Relaxed structures: P-31m Ta2N(10-10) on Fm-3m Cu(110)

2 cells of Ta2N(10-10) on 6 of Cu(110), with [0001] along [1-10]; the film is strained by +2.5% and +1.4% in the plane and −1.8% along its normal. The learned potential PET-MAD placed the film on the substrate, for up to three pairs of terminations. DFT then relaxed up to 6 Å on each side of the interface, with the rest of the substrate held and the rest of the film rigid, and the same atoms of each slab alone.

The interface (60 Cu, 18 N and 36 Ta atoms), relaxed in r2SCAN+rVV10:
114
Lattice="5.0479 0 0 0 10.7081 0 0 0 38.4" pbc="T T F"
Cu 1.266 1.783 6.779
Cu 3.789 1.783 6.779
Cu 1.266 5.352 6.779
Cu 3.789 5.352 6.779
Cu 1.266 8.921 6.779
Cu 3.789 8.921 6.779
Cu 0.004 3.568 7.914
Cu 2.528 3.568 7.914
Cu 0.004 7.137 7.914
Cu 2.528 7.137 7.914
Cu 0.004 10.706 7.914
Cu 2.528 10.706 7.914
Cu 1.267 1.785 9.212
Cu 3.791 1.785 9.212
Cu 1.267 5.354 9.212
Cu 3.791 5.354 9.212
Cu 1.267 8.924 9.212
Cu 3.791 8.924 9.212
Cu 0.001 0 10.447
Cu 2.525 0 10.447
Cu 0.001 3.569 10.447
Cu 2.525 3.569 10.447
Cu 0.001 7.139 10.447
Cu 2.525 7.139 10.447
Cu 1.262 1.785 11.685
Cu 3.786 1.785 11.685
Cu 1.262 5.354 11.685
Cu 3.786 5.354 11.685
Cu 1.262 8.924 11.685
Cu 3.786 8.924 11.685
Cu 2.523 3.57 12.918
Cu 5.047 3.57 12.901
Cu 2.521 7.178 12.967
Cu 5.047 7.178 12.963
Cu 2.523 10.669 12.966
Cu 5.045 10.669 12.964
Cu 1.263 1.714 14.167
Cu 3.78 1.715 14.179
Cu 1.261 5.425 14.18
Cu 3.777 5.427 14.168
Cu 1.263 8.92 14.261
Cu 3.777 8.927 14.26
Cu 2.518 3.57 15.323
Cu 5.042 3.571 15.277
Cu 5.033 7.225 15.535
Cu 0.003 10.623 15.536
Cu 2.525 7.248 15.594
Cu 2.512 10.602 15.588
Cu 1.28 1.832 16.603
Cu 3.752 1.795 16.62
Cu 1.28 5.345 16.621
Cu 3.749 5.311 16.605
Cu 1.246 8.867 17.164
Cu 3.786 8.981 17.175
Cu 5.036 3.573 17.656
Cu 2.515 3.57 17.813
Cu 0.043 0.291 17.933
Cu 4.988 6.851 17.93
Cu 2.447 0.233 18.104
Cu 2.578 6.902 18.118
Ta 1.059 2.635 19.786
Ta 3.961 4.54 19.78
N 5.019 0.871 19.852
N 0 6.306 19.85
Ta 1.088 8.081 19.872
Ta 3.929 9.808 19.882
N 2.51 3.59 21.105
Ta 1.318 0.036 21.217
Ta 3.728 1.806 21.198
Ta 1.291 5.373 21.196
Ta 3.7 7.142 21.215
N 2.507 8.942 21.201
N 5.025 0.918 22.72
Ta 1.264 2.71 22.713
Ta 3.755 4.469 22.712
N 5.042 6.26 22.718
Ta 1.258 8.06 22.745
Ta 3.759 9.826 22.748
Ta 1.245 0.032 24.237
Ta 3.766 1.804 24.231
N 5.033 3.589 24.23
Ta 1.252 5.375 24.23
Ta 3.772 7.146 24.236
N 5.033 8.942 24.251
N 2.511 0.91 25.73
Ta 1.278 2.69 25.732
Ta 3.737 4.485 25.732
N 2.511 6.265 25.73
Ta 1.278 8.044 25.732
Ta 3.737 9.839 25.732
Ta 1.248 0.029 27.217
Ta 3.774 1.791 27.215
N 5.035 3.59 27.213
Ta 1.248 5.383 27.217
Ta 3.774 7.145 27.215
N 5.035 8.944 27.213
N 5.035 0.91 28.73
Ta 1.252 2.717 28.734
Ta 3.766 4.46 28.731
N 5.035 6.264 28.73
Ta 1.252 8.071 28.734
Ta 3.766 9.814 28.731
Ta 3.721 1.823 30.22
Ta 1.298 5.344 30.224
Ta 3.721 7.177 30.22
Ta 1.298 10.698 30.224
N 2.512 3.584 30.323
N 2.512 8.938 30.323
Ta 1.018 2.631 31.558
Ta 4.007 4.538 31.552
Ta 1.018 7.985 31.558
Ta 4.007 9.892 31.552
N 5.032 0.911 31.69
N 5.032 6.265 31.69

The strained slab of P-31m Ta2N(10-10) alone (18 N and 36 Ta atoms), relaxed in r2SCAN+rVV10:
54
Lattice="5.0479 0 0 0 10.7081 0 0 0 25.6" pbc="T T F"
N 5.031 0.918 6.888
N 5.031 6.272 6.888
Ta 1.054 2.612 6.968
Ta 3.96 4.578 6.968
Ta 1.054 7.966 6.968
Ta 3.96 9.932 6.968
N 2.507 3.595 8.19
N 2.507 8.949 8.19
Ta 1.301 0.013 8.275
Ta 3.712 1.822 8.275
Ta 1.301 5.367 8.275
Ta 3.712 7.176 8.275
N 5.031 0.918 9.8
Ta 1.243 2.72 9.77
Ta 3.771 4.47 9.77
N 5.031 6.272 9.8
Ta 1.243 8.074 9.77
Ta 3.771 9.824 9.77
Ta 1.248 0.032 11.297
Ta 3.766 1.804 11.296
N 5.031 3.595 11.316
Ta 1.248 5.386 11.297
Ta 3.766 7.159 11.297
N 5.031 8.949 11.316
N 2.51 0.917 12.799
Ta 1.276 2.697 12.801
Ta 3.735 4.491 12.801
N 2.51 6.271 12.799
Ta 1.276 8.051 12.801
Ta 3.735 9.845 12.801
Ta 1.247 0.036 14.286
Ta 3.772 1.798 14.284
N 5.034 3.597 14.282
Ta 1.247 5.39 14.286
Ta 3.772 7.152 14.284
N 5.034 8.951 14.282
N 5.034 0.917 15.798
Ta 1.251 2.724 15.802
Ta 3.765 4.466 15.8
N 5.034 6.271 15.798
Ta 1.251 8.078 15.802
Ta 3.765 9.82 15.8
Ta 3.719 1.83 17.289
Ta 1.297 5.351 17.293
Ta 3.719 7.184 17.289
Ta 1.297 10.705 17.293
N 2.511 3.59 17.392
N 2.511 8.944 17.392
Ta 1.017 2.638 18.627
Ta 4.005 4.545 18.621
Ta 1.017 7.992 18.627
Ta 4.005 9.899 18.621
N 5.031 0.918 18.759
N 5.031 6.272 18.759
